Relaxed structures: Fm-3m NaCl(100) on P21/m Bi2In4S9(100)

4 cells of NaCl(100) on 1 of Bi2In4S9(100), with [011] along [010]; the film is strained by +3.5% and +0.0% in the plane and −0.5% along its normal. The learned potential PET-MAD placed the film on the substrate, for up to three pairs of terminations. DFT then relaxed up to 6 Å on each side of the interface, with the rest of the substrate held and the rest of the film rigid, and the same atoms of each slab alone.

The interface (8 Bi, 28 Cl, 16 In, 28 Na and 36 S atoms), relaxed in r2SCAN+rVV10:
116
Lattice="3.9248 0 0 0 16.2439 0 0 0 57.6" pbc="T T F"
S 2.929 5.551 6.957
S 0.951 9.262 7.296
In 2.913 7.963 7.932
In 0.965 4.949 8.369
S 0.971 2.602 9.074
S 0.975 6.978 9.806
In 2.934 2.28 10.707
S 2.94 15.948 10.685
S 2.946 4.433 12.042
In 0.986 6.021 12.123
Bi 0.983 10.197 12.241
Bi 0.981 15.536 12.495
S 2.945 7.961 12.626
S 2.943 11.99 12.576
S 0.981 1.847 12.711
S 2.944 16.067 14.677
S 0.981 5.819 14.753
S 0.981 9.945 14.809
Bi 2.944 2.405 14.861
Bi 2.944 7.592 15.199
In 2.944 11.81 15.25
S 0.981 13.413 15.357
In 0.981 15.569 16.643
S 0.981 1.923 16.671
S 2.944 4.731 17.849
S 0.981 7.913 17.82
S 2.944 11.232 17.766
S 2.944 15.403 18.285
In 0.981 3.848 19.077
In 0.981 10.101 19.158
In 2.944 6.976 19.32
In 2.944 13.229 19.401
S 0.981 1.673 20.193
S 0.981 12.346 20.629
S 0.981 5.844 20.712
S 2.944 9.163 20.658
In 2.944 1.508 21.835
S 2.944 15.154 21.807
S 2.944 3.663 23.121
In 0.981 5.267 23.228
Bi 0.981 9.485 23.279
Bi 0.981 14.671 23.617
S 2.944 7.131 23.669
S 2.944 11.258 23.725
S 0.981 1.01 23.801
S 0.971 9.09 25.845
S 2.95 15.248 25.77
S 0.978 5.076 25.892
Bi 2.966 1.563 25.988
Bi 2.936 6.887 26.234
In 2.87 11.035 26.368
S 0.933 12.636 26.466
S 1.01 1.163 27.8
In 1.095 14.826 27.758
S 3.017 10.028 28.63
S 3.074 14.49 29.383
In 3.253 12.091 29.883
S 3.749 7.714 31.113
In 1.765 9.15 31.072
S 1.269 11.64 31.387
Cl 2.118 9.5 33.901
Cl 2.186 1.413 33.978
Cl 2.118 5.384 34.013
Na 0.133 7.323 33.971
Na 0.19 3.411 34.059
Na 0.253 11.708 34.102
Cl 2.26 13.691 34.075
Na 0.256 15.682 34.078
Na 2.181 1.418 36.78
Cl 0.206 3.432 36.808
Na 2.161 5.449 36.775
Cl 0.196 7.508 36.752
Na 2.166 9.503 36.788
Cl 0.217 11.537 36.788
Na 2.193 13.627 36.813
Cl 0.231 15.639 36.819
Cl 2.175 1.407 39.562
Na 0.213 3.437 39.562
Cl 2.175 5.468 39.562
Na 0.213 7.498 39.562
Cl 2.175 9.529 39.562
Na 0.213 11.559 39.562
Cl 2.175 13.59 39.562
Na 0.213 15.62 39.562
Na 2.175 1.407 42.325
Cl 0.213 3.437 42.325
Na 2.175 5.468 42.325
Cl 0.213 7.498 42.325
Na 2.175 9.529 42.325
Cl 0.213 11.559 42.325
Na 2.175 13.59 42.325
Cl 0.213 15.62 42.325
Cl 2.175 1.407 45.087
Na 0.213 3.437 45.087
Cl 2.175 5.468 45.087
Na 0.213 7.498 45.087
Cl 2.175 9.529 45.087
Na 0.213 11.559 45.087
Cl 2.175 13.59 45.087
Na 0.213 15.62 45.087
Cl 0.214 3.435 47.839
Cl 0.214 7.496 47.839
Cl 0.214 11.557 47.839
Cl 0.214 15.618 47.839
Na 2.187 1.411 47.869
Na 2.187 5.472 47.869
Na 2.187 9.533 47.869
Na 2.187 13.594 47.869
Na 0.216 3.435 50.561
Na 0.216 7.496 50.561
Na 0.216 11.557 50.561
Na 0.216 15.618 50.561
Cl 2.178 1.403 50.664
Cl 2.178 5.464 50.664
Cl 2.178 9.524 50.664
Cl 2.178 13.585 50.664

The strained slab of Fm-3m NaCl(100) alone (28 Cl and 28 Na atoms), relaxed in r2SCAN+rVV10:
56
Lattice="3.9248 0 0 0 16.2439 0 0 0 30.24" pbc="T T F"
Cl 2.183 1.409 6.785
Cl 2.171 5.473 6.781
Cl 2.178 9.531 6.786
Cl 2.192 13.589 6.784
Na 0.216 3.44 6.889
Na 0.208 7.503 6.889
Na 0.23 11.563 6.89
Na 0.221 15.622 6.889
Na 2.178 1.408 9.572
Cl 0.213 3.441 9.604
Na 2.174 5.472 9.571
Cl 0.214 7.499 9.605
Na 2.183 9.525 9.568
Cl 0.219 11.562 9.606
Na 2.186 13.589 9.573
Cl 0.223 15.624 9.606
Cl 2.178 1.412 12.358
Na 0.215 3.443 12.358
Cl 2.178 5.473 12.358
Na 0.215 7.504 12.358
Cl 2.178 9.534 12.358
Na 0.215 11.565 12.358
Cl 2.178 13.595 12.358
Na 0.215 15.626 12.358
Na 2.178 1.412 15.12
Cl 0.215 3.443 15.12
Na 2.178 5.473 15.12
Cl 0.215 7.504 15.12
Na 2.178 9.534 15.12
Cl 0.215 11.565 15.12
Na 2.178 13.595 15.12
Cl 0.215 15.626 15.12
Cl 2.178 1.412 17.883
Na 0.215 3.443 17.883
Cl 2.178 5.473 17.883
Na 0.215 7.504 17.883
Cl 2.178 9.534 17.883
Na 0.215 11.565 17.883
Cl 2.178 13.595 17.883
Na 0.215 15.626 17.883
Cl 0.216 3.441 20.634
Cl 0.216 7.502 20.634
Cl 0.216 11.563 20.634
Cl 0.216 15.624 20.634
Na 2.19 1.417 20.665
Na 2.19 5.478 20.665
Na 2.19 9.539 20.665
Na 2.19 13.6 20.665
Na 0.219 3.441 23.357
Na 0.219 7.502 23.357
Na 0.219 11.563 23.357
Na 0.219 15.624 23.357
Cl 2.18 1.408 23.459
Cl 2.18 5.469 23.459
Cl 2.18 9.53 23.459
Cl 2.18 13.591 23.459
